Relaxed surfaces of Zr4ZnO2 (Cmcm)

Miller indices refer to the conventional cell with roughly a = 3.5 Å, b = 11.1 Å, c = 11.3 Å. A slab's termination, or an adsorbate's site, needn't be the most stable one. Unless it was free, the lattice is the bulk crystal's, which may come from another functional.

A (130) slab (16 O, 8 Zn and 32 Zr atoms), relaxed in RPBE:
56
Lattice="7.6845 0 0 0 11.3826 0 0 0 24.4232" pbc="T T F"
Zn 7.156 8.537 7.251
Zr 2.177 8.537 7.844
Zr 4.97 6.957 7.982
Zr 4.97 10.117 7.982
O 2.663 6.426 8.115
O 2.663 10.647 8.115
O 5.881 0.733 8.516
O 5.881 4.959 8.516
Zr 0.356 5.713 8.582
Zr 0.356 11.361 8.582
Zn 1.291 2.846 8.857
Zr 3.577 1.182 9.003
Zr 3.577 4.509 9.003
Zr 6.223 2.846 9.073
Zr 7.457 8.537 10.106
Zn 4.722 8.537 10.165
Zr 2.513 6.88 10.437
Zr 2.513 10.194 10.437
O 0.227 6.429 10.702
O 0.227 10.645 10.702
Zr 5.712 0.033 10.879
Zr 5.712 5.658 10.879
O 3.45 0.721 11.27
O 3.45 4.97 11.27
Zr 1.178 1.283 11.474
Zr 1.178 4.408 11.474
Zr 3.92 2.846 11.616
Zn 6.604 2.846 11.754
Zn 2.422 8.537 12.669
Zr 5.106 8.537 12.807
Zr 0.164 6.975 12.95
Zr 0.164 10.099 12.95
O 5.576 6.413 13.153
O 5.576 10.661 13.153
Zr 3.315 5.724 13.544
Zr 3.315 11.35 13.544
O 1.114 0.738 13.721
O 1.114 4.954 13.721
Zr 6.513 1.189 13.986
Zr 6.513 4.503 13.986
Zr 1.569 2.846 14.317
Zn 4.305 2.846 14.258
Zr 5.449 6.873 15.42
Zr 2.804 8.537 15.351
Zr 5.449 10.201 15.42
Zn 0.051 8.537 15.566
Zr 0.986 0.022 15.841
Zr 0.986 5.669 15.841
O 3.145 6.424 15.907
O 3.145 10.65 15.907
O 6.363 0.735 16.308
O 6.363 4.956 16.308
Zr 4.056 1.266 16.441
Zr 4.056 4.425 16.441
Zr 6.849 2.846 16.579
Zn 1.87 2.846 17.172

A (130) slab with H added as an adsorbate (1 H, 16 O, 8 Zn and 32 Zr atoms), relaxed in RPBE with the first 28 atoms held:
57
Lattice="7.6845 0 0 0 11.3826 0 0 0 24.4232" pbc="T T F"
Zn 7.156 8.537 6.001
Zr 2.177 8.537 6.594
Zr 4.97 6.957 6.732
Zr 4.97 10.117 6.732
O 2.663 6.426 6.865
O 2.663 10.647 6.865
O 5.881 0.733 7.266
O 5.881 4.959 7.266
Zr 0.356 5.713 7.332
Zr 0.356 11.361 7.332
Zn 1.291 2.846 7.607
Zr 3.577 1.182 7.753
Zr 6.223 2.846 7.823
Zr 3.577 4.509 7.753
Zn 4.722 8.537 8.915
Zr 7.457 8.537 8.856
Zr 2.513 6.88 9.187
Zr 2.513 10.194 9.187
O 0.227 6.429 9.452
O 0.227 10.645 9.452
Zr 5.712 0.033 9.629
Zr 5.712 5.658 9.629
O 3.45 0.721 10.02
O 3.45 4.97 10.02
Zr 1.178 1.283 10.224
Zr 1.178 4.408 10.224
Zr 3.92 2.846 10.366
Zn 6.604 2.846 10.504
Zn 2.404 8.537 11.425
Zr 5.092 8.537 11.558
Zr 0.149 6.968 11.693
Zr 0.149 10.106 11.693
O 5.56 6.415 11.904
O 5.56 10.659 11.904
Zr 3.299 5.726 12.293
Zr 3.299 11.348 12.293
O 1.094 0.74 12.47
O 1.094 4.952 12.47
Zr 6.484 1.191 12.734
Zr 6.484 4.5 12.734
Zr 1.563 2.846 13.045
Zn 4.28 2.846 13.03
Zr 2.778 8.537 14.109
Zr 5.426 6.874 14.17
Zr 5.426 10.2 14.17
Zn 0.025 8.537 14.304
Zr 0.957 0.053 14.599
Zr 0.957 5.639 14.599
O 3.128 6.417 14.649
O 3.128 10.657 14.649
O 6.332 0.724 15.049
O 6.332 4.967 15.049
Zr 4 1.256 15.214
Zr 4 4.436 15.214
Zr 6.794 2.846 15.304
Zn 1.79 2.846 15.883
H 4.883 2.846 16.282

A (130) slab with H added as an adsorbate (1 H, 16 O, 8 Zn and 32 Zr atoms), relaxed in RPBE with the first 28 atoms held:
57
Lattice="7.6845 0 0 0 11.3826 0 0 0 24.4232" pbc="T T F"
Zn 7.156 8.537 6.001
Zr 2.177 8.537 6.594
Zr 4.97 6.957 6.732
Zr 4.97 10.117 6.732
O 2.663 6.426 6.865
O 2.663 10.647 6.865
O 5.881 0.733 7.266
O 5.881 4.959 7.266
Zr 0.356 5.713 7.332
Zr 0.356 11.361 7.332
Zn 1.291 2.846 7.607
Zr 3.577 1.182 7.753
Zr 6.223 2.846 7.823
Zr 3.577 4.509 7.753
Zn 4.722 8.537 8.915
Zr 7.457 8.537 8.856
Zr 2.513 6.88 9.187
Zr 2.513 10.194 9.187
O 0.227 6.429 9.452
O 0.227 10.645 9.452
Zr 5.712 0.033 9.629
Zr 5.712 5.658 9.629
O 3.45 0.721 10.02
O 3.45 4.97 10.02
Zr 1.178 1.283 10.224
Zr 1.178 4.408 10.224
Zr 3.92 2.846 10.366
Zn 6.604 2.846 10.504
Zn 2.401 8.537 11.43
Zr 5.088 8.537 11.577
Zr 0.137 6.967 11.699
Zr 0.137 10.106 11.699
O 5.559 6.412 11.937
O 5.559 10.662 11.937
Zr 3.303 5.719 12.297
Zr 3.303 11.355 12.297
O 1.101 0.735 12.464
O 1.101 4.956 12.464
Zr 6.503 1.202 12.724
Zr 6.503 4.489 12.724
Zr 1.546 2.846 13.048
Zn 4.282 2.846 13.009
Zr 2.763 8.537 14.12
Zr 5.399 6.889 14.206
Zr 5.399 10.184 14.206
Zn 0.014 8.537 14.281
Zr 0.933 0.029 14.579
Zr 0.933 5.663 14.579
O 3.074 6.396 14.633
O 3.074 10.678 14.633
O 6.335 0.728 15.037
O 6.335 4.963 15.037
Zr 4.045 1.261 15.189
Zr 4.045 4.431 15.189
H 4.627 8.537 15.241
Zr 6.831 2.846 15.312
Zn 1.847 2.846 15.902
